Relaxed surfaces of Ti3N2 (Immm)

Miller indices refer to the conventional cell with roughly a = 3.0 Å, b = 8.9 Å, c = 4.2 Å. A slab's termination, or an adsorbate's site, needn't be the most stable one. Unless it was free, the lattice is the bulk crystal's, which may come from another functional.

A (001) slab (8 N and 12 Ti atoms), relaxed in r2SCAN:
20
Lattice="3.019 0 0 0 9.0968 0 0 0 20.8948" pbc="T T F"
N 1.51 1.513 7.273
N 1.51 7.583 7.273
Ti 0 2.839 7.416
Ti 0 6.258 7.416
Ti 0 0 7.559
Ti 1.51 1.639 9.443
N 0 3.069 9.397
N 0 6.028 9.397
Ti 1.51 7.457 9.443
Ti 1.51 4.548 9.454
Ti 0 0 11.441
N 1.51 1.48 11.498
Ti 0 2.909 11.451
Ti 0 6.188 11.451
N 1.51 7.617 11.498
Ti 1.51 4.548 13.335
Ti 1.51 1.71 13.479
Ti 1.51 7.387 13.479
N 0 3.035 13.622
N 0 6.062 13.622

A (001) slab with O added as an adsorbate (16 N, 1 O and 24 Ti atoms), relaxed in r2SCAN with the first 20 atoms held:
41
Lattice="6.038 0 0 0 9.0968 0 0 0 20.8948" pbc="T T F"
N 1.51 1.513 6.023
N 4.529 1.513 6.023
N 1.51 7.583 6.023
N 4.529 7.583 6.023
Ti 0 2.839 6.166
Ti 3.019 2.839 6.166
Ti 0 6.258 6.166
Ti 3.019 6.258 6.166
Ti 0 0 6.309
Ti 3.019 0 6.309
N 0 3.069 8.147
N 3.019 3.069 8.147
N 0 6.028 8.147
N 3.019 6.028 8.147
Ti 1.51 1.639 8.193
Ti 4.529 1.639 8.193
Ti 1.51 4.548 8.204
Ti 4.529 4.548 8.204
Ti 1.51 7.457 8.193
Ti 4.529 7.457 8.193
Ti 0 -0.001 10.244
Ti 3.019 0 10.16
N 1.502 1.477 10.248
N 4.536 1.477 10.248
Ti 0 2.917 10.201
Ti 3.019 2.908 10.207
Ti 0 6.179 10.202
Ti 3.019 6.188 10.208
N 1.503 7.619 10.248
N 4.536 7.619 10.248
Ti 1.524 4.548 12.084
Ti 4.515 4.548 12.084
Ti 1.481 1.669 12.223
Ti 4.558 1.668 12.223
Ti 1.48 7.428 12.223
Ti 4.558 7.427 12.223
O 0.001 0 12.369
N 0 3.036 12.361
N 3.019 3.002 12.38
N 0 6.059 12.361
N 3.019 6.093 12.381

A (001) slab (16 N and 24 Ti atoms), relaxed in HSE06+D4 with the first 20 atoms held:
40
Lattice="6.038 0 0 0 9.0968 0 0 0 20.8948" pbc="T T F"
N 1.51 1.513 6.023
N 4.529 1.513 6.023
N 1.51 7.583 6.023
N 4.529 7.583 6.023
Ti 0 2.839 6.166
Ti 3.019 2.839 6.166
Ti 0 6.258 6.166
Ti 3.019 6.258 6.166
Ti 0 0 6.309
Ti 3.019 0 6.309
N 0 3.069 8.147
N 3.019 3.069 8.147
N 0 6.028 8.147
N 3.019 6.028 8.147
Ti 1.51 1.639 8.193
Ti 4.529 1.639 8.193
Ti 1.51 4.548 8.204
Ti 4.529 4.548 8.204
Ti 1.51 7.457 8.193
Ti 4.529 7.457 8.193
Ti 0 0 10.166
Ti 3.019 0 10.166
N 1.51 1.468 10.215
N 4.529 1.468 10.215
Ti 0 2.895 10.165
Ti 3.019 2.895 10.165
Ti 0 6.202 10.165
Ti 3.019 6.202 10.165
N 1.51 7.628 10.215
N 4.529 7.628 10.215
Ti 1.51 4.548 11.995
Ti 4.529 4.548 11.995
Ti 1.51 1.723 12.175
Ti 4.529 1.723 12.175
Ti 1.51 7.374 12.175
Ti 4.529 7.374 12.175
N 0 3.037 12.306
N 3.019 3.037 12.306
N 0 6.06 12.306
N 3.019 6.06 12.306

A (001) slab with O added as an adsorbate (16 N, 1 O and 24 Ti atoms), relaxed in HSE06+D4 with the first 20 atoms held:
41
Lattice="6.038 0 0 0 9.0968 0 0 0 20.8948" pbc="T T F"
N 1.51 1.513 6.023
N 4.529 1.513 6.023
N 1.51 7.583 6.023
N 4.529 7.583 6.023
Ti 0 2.839 6.166
Ti 3.019 2.839 6.166
Ti 0 6.258 6.166
Ti 3.019 6.258 6.166
Ti 0 0 6.309
Ti 3.019 0 6.309
N 0 3.069 8.147
N 3.019 3.069 8.147
N 0 6.028 8.147
N 3.019 6.028 8.147
Ti 1.51 1.639 8.193
Ti 4.529 1.639 8.193
Ti 1.51 4.548 8.204
Ti 4.529 4.548 8.204
Ti 1.51 7.457 8.193
Ti 4.529 7.457 8.193
Ti 3.019 0 10.128
Ti 0 -0.001 10.218
N 1.503 1.466 10.213
N 4.535 1.466 10.213
Ti 0 2.902 10.163
Ti 3.019 2.896 10.163
Ti 0 6.195 10.163
Ti 3.019 6.2 10.163
N 1.503 7.63 10.213
N 4.535 7.63 10.214
Ti 1.525 4.548 11.995
Ti 4.514 4.548 11.995
Ti 1.483 1.683 12.16
Ti 4.556 1.682 12.16
Ti 1.482 7.413 12.161
Ti 4.555 7.412 12.161
O 0.001 0 12.308
N 0 3.038 12.293
N 3.019 3.007 12.31
N 0 6.057 12.293
N 3.019 6.088 12.31
